Relaxed structures: Pmn21 AgCu2PS4(110) on P42/mnm SnO2(100)

1 cell of AgCu2PS4(110) on 4 of SnO2(100), with [001] along [001]; the film is strained by +4.3% and −3.2% in the plane and −0.1% along its normal. The learned potential PET-MAD placed the film on the substrate, for up to three pairs of terminations. DFT then relaxed up to 6 Å on each side of the interface, with the rest of the substrate held and the rest of the film rigid, and the same atoms of each slab alone.

The interface (8 Ag, 16 Cu, 64 O, 8 P, 32 S and 32 Sn atoms), relaxed in r2SCAN+rVV10:
160
Lattice="6.4097 0 0 0 9.5039 0 0 0 51.84" pbc="T T F"
O 3.204 1.725 6.712
O 6.409 1.725 6.712
O 3.204 6.477 6.712
O 6.409 6.477 6.712
Sn 1.601 2.321 7.746
Sn 4.806 2.321 7.746
Sn 1.601 7.073 7.746
Sn 4.806 7.073 7.746
O 0 3.425 8.605
O 3.205 3.425 8.605
O 0 8.177 8.605
O 3.205 8.177 8.605
O 1.601 0.973 9.263
O 4.806 0.973 9.263
O 1.601 5.725 9.263
O 4.806 5.725 9.263
Sn 3.203 0.005 10.148
Sn 6.408 0.005 10.148
Sn 3.203 4.757 10.148
Sn 6.408 4.757 10.148
O 1.601 3.822 11.056
O 4.806 3.822 11.056
O 1.601 8.574 11.056
O 4.806 8.574 11.056
O 0 1.451 11.607
O 3.205 1.451 11.607
O 0 6.203 11.607
O 3.205 6.203 11.607
Sn 1.602 2.376 12.52
Sn 4.807 2.376 12.52
Sn 1.602 7.128 12.52
Sn 4.807 7.128 12.52
O 0 3.3 13.443
O 3.205 3.3 13.443
O 0 8.052 13.443
O 3.205 8.052 13.443
O 1.602 0.923 13.972
O 4.807 0.923 13.972
O 1.602 5.676 13.972
O 4.807 5.676 13.972
Sn 0 0 14.896
Sn 3.205 0 14.896
Sn 0 4.752 14.896
Sn 3.205 4.752 14.896
O 1.602 3.828 15.819
O 4.807 3.828 15.819
O 1.602 8.58 15.819
O 4.807 8.58 15.819
O 0 1.452 16.348
O 3.205 1.452 16.348
O 0 6.204 16.348
O 3.205 6.204 16.348
Sn 1.602 2.376 17.272
Sn 4.807 2.376 17.272
Sn 1.602 7.128 17.272
Sn 4.807 7.128 17.272
O 0 3.3 18.195
O 3.205 3.3 18.195
O 0 8.052 18.195
O 3.205 8.052 18.195
O 1.602 0.923 18.724
O 4.807 0.923 18.724
O 1.602 5.676 18.724
O 4.807 5.676 18.724
Sn 0 0 19.648
Sn 3.205 0 19.648
Sn 0 4.752 19.648
Sn 3.205 4.752 19.648
O 1.606 3.826 20.549
O 4.81 8.559 20.549
O 4.803 3.832 20.561
O 1.599 8.563 20.561
O 3.202 1.438 21.149
O 6.408 1.451 21.129
O 0.005 6.162 21.137
O 3.2 6.165 21.13
Sn 1.604 2.419 22.016
Sn 4.799 2.427 22.031
Sn 1.599 7.108 22.03
Sn 4.809 7.107 22.009
O 3.21 8.115 22.821
O 0.01 3.386 22.887
O 6.401 8.107 22.885
O 3.186 3.38 22.971
O 4.82 1.071 23.545
O 1.574 1.127 23.615
O 1.61 5.789 23.625
O 4.805 5.829 23.613
Sn 3.186 9.491 24.261
Sn 6.395 4.7 24.412
Sn 6.408 9.459 24.389
Sn 3.211 4.729 24.564
O 1.646 8.642 25.218
O 4.731 8.823 25.346
O 4.851 3.925 25.387
O 1.523 4.101 25.599
S 3.502 6.585 26.769
Ag 1.134 7.275 27.174
Cu 4.203 8.641 27.396
S 6.311 9.475 27.449
Cu 1.225 3.794 27.726
S 3.456 3.607 28.133
P 4.163 5.475 28.387
S 6.279 5.521 28.436
S 3.037 0.52 28.714
P 0.968 0.504 29.092
S 0.283 2.421 29.43
Cu 4.401 2.211 29.655
S 3.415 6.354 30.136
Cu 1.105 6.478 30.163
S 0.473 8.673 30.609
Ag 4.351 8.77 30.554
Ag 1.229 3.079 31.691
S 3.717 3.062 31.653
Cu 4.337 5.251 31.942
S 0.228 5.411 32.041
Cu 1.145 9.42 32.619
S 3.437 9.451 32.871
P 4.248 1.823 33.218
S 6.313 1.698 33.391
S 3.109 6.212 33.647
P 1.044 6.087 33.824
S 0.235 7.964 34.174
Cu 4.358 7.988 34.427
S 3.433 2.503 35.001
Cu 1.152 2.684 35.054
S 0.484 4.833 35.374
Ag 4.367 4.877 35.422
Ag 1.164 8.706 36.438
S 3.686 8.738 36.48
Cu 4.356 1.383 36.794
S 0.228 1.569 36.855
Cu 1.145 5.579 37.433
S 3.437 5.61 37.685
P 4.248 7.486 38.032
S 6.313 7.361 38.206
S 3.109 2.371 38.461
P 1.044 2.246 38.639
S 0.235 4.123 38.988
Cu 4.358 4.147 39.241
S 3.433 8.165 39.815
Cu 1.152 8.347 39.869
S 0.49 0.985 40.175
Ag 4.408 1.009 40.183
Ag 1.167 4.807 41.273
S 3.717 4.977 41.265
S 0.282 7.222 41.697
Cu 4.379 7.161 41.702
Cu 1.039 1.746 42.216
S 3.338 1.846 42.347
P 4.179 3.679 42.826
Cu 4.586 0.205 43.142
S 6.24 3.463 43.121
P 1.076 7.967 43.498
S 3.171 8.017 43.482
S 0.27 0.318 43.84
Cu 1.194 4.893 44.105
S 3.281 4.239 44.584
Ag 4.689 6.282 44.594
S 0.594 6.798 45.118

The strained slab of Pmn21 AgCu2PS4(110) alone (8 Ag, 16 Cu, 8 P and 32 S atoms), relaxed in r2SCAN+rVV10:
64
Lattice="6.4097 0 0 0 9.5039 0 0 0 32" pbc="T T F"
S 3.796 6.849 6.823
Ag 1.471 7.327 7.316
S 0.102 9.391 7.336
Cu 4.418 8.768 7.815
S 3.476 3.805 8.115
P 4.258 5.673 8.445
S 6.369 5.634 8.461
Cu 1.359 3.925 8.747
S 3.04 0.659 8.828
P 0.972 0.445 9.109
S 0.141 2.284 9.585
Cu 4.276 2.374 9.724
S 3.473 6.433 10.241
Cu 1.176 6.453 10.228
S 0.505 8.65 10.664
Ag 4.379 8.841 10.655
Ag 1.211 3.118 11.741
S 3.695 3.143 11.762
Cu 4.362 5.31 12.033
S 0.232 5.455 12.118
Cu 1.148 9.464 12.696
S 3.441 9.495 12.948
P 4.252 1.867 13.295
S 6.316 1.742 13.469
S 3.112 6.256 13.724
P 1.048 6.132 13.902
S 0.238 8.008 14.251
Cu 4.361 8.033 14.505
S 3.437 2.547 15.078
Cu 1.155 2.728 15.132
S 0.487 4.877 15.451
Ag 4.37 4.921 15.5
Ag 1.168 8.75 16.516
S 3.689 8.782 16.557
Cu 4.359 1.427 16.871
S 0.232 1.614 16.932
Cu 1.148 5.623 17.511
S 3.441 5.654 17.763
P 4.252 7.53 18.109
S 6.316 7.405 18.283
S 3.112 2.415 18.538
P 1.048 2.291 18.716
S 0.238 4.167 19.066
Cu 4.361 4.191 19.319
S 3.437 8.21 19.892
Cu 1.155 8.391 19.946
S 0.494 1.029 20.253
Ag 4.411 1.053 20.26
S 3.721 5.021 21.342
Ag 1.17 4.852 21.351
Cu 4.382 7.206 21.779
S 0.286 7.267 21.774
Cu 1.042 1.79 22.294
S 3.341 1.891 22.424
P 4.182 3.724 22.904
Cu 4.59 0.25 23.219
S 6.243 3.507 23.199
P 1.08 8.011 23.575
S 3.174 8.061 23.559
S 0.274 0.362 23.917
Cu 1.198 4.937 24.183
S 3.285 4.284 24.662
Ag 4.692 6.326 24.672
S 0.598 6.843 25.196
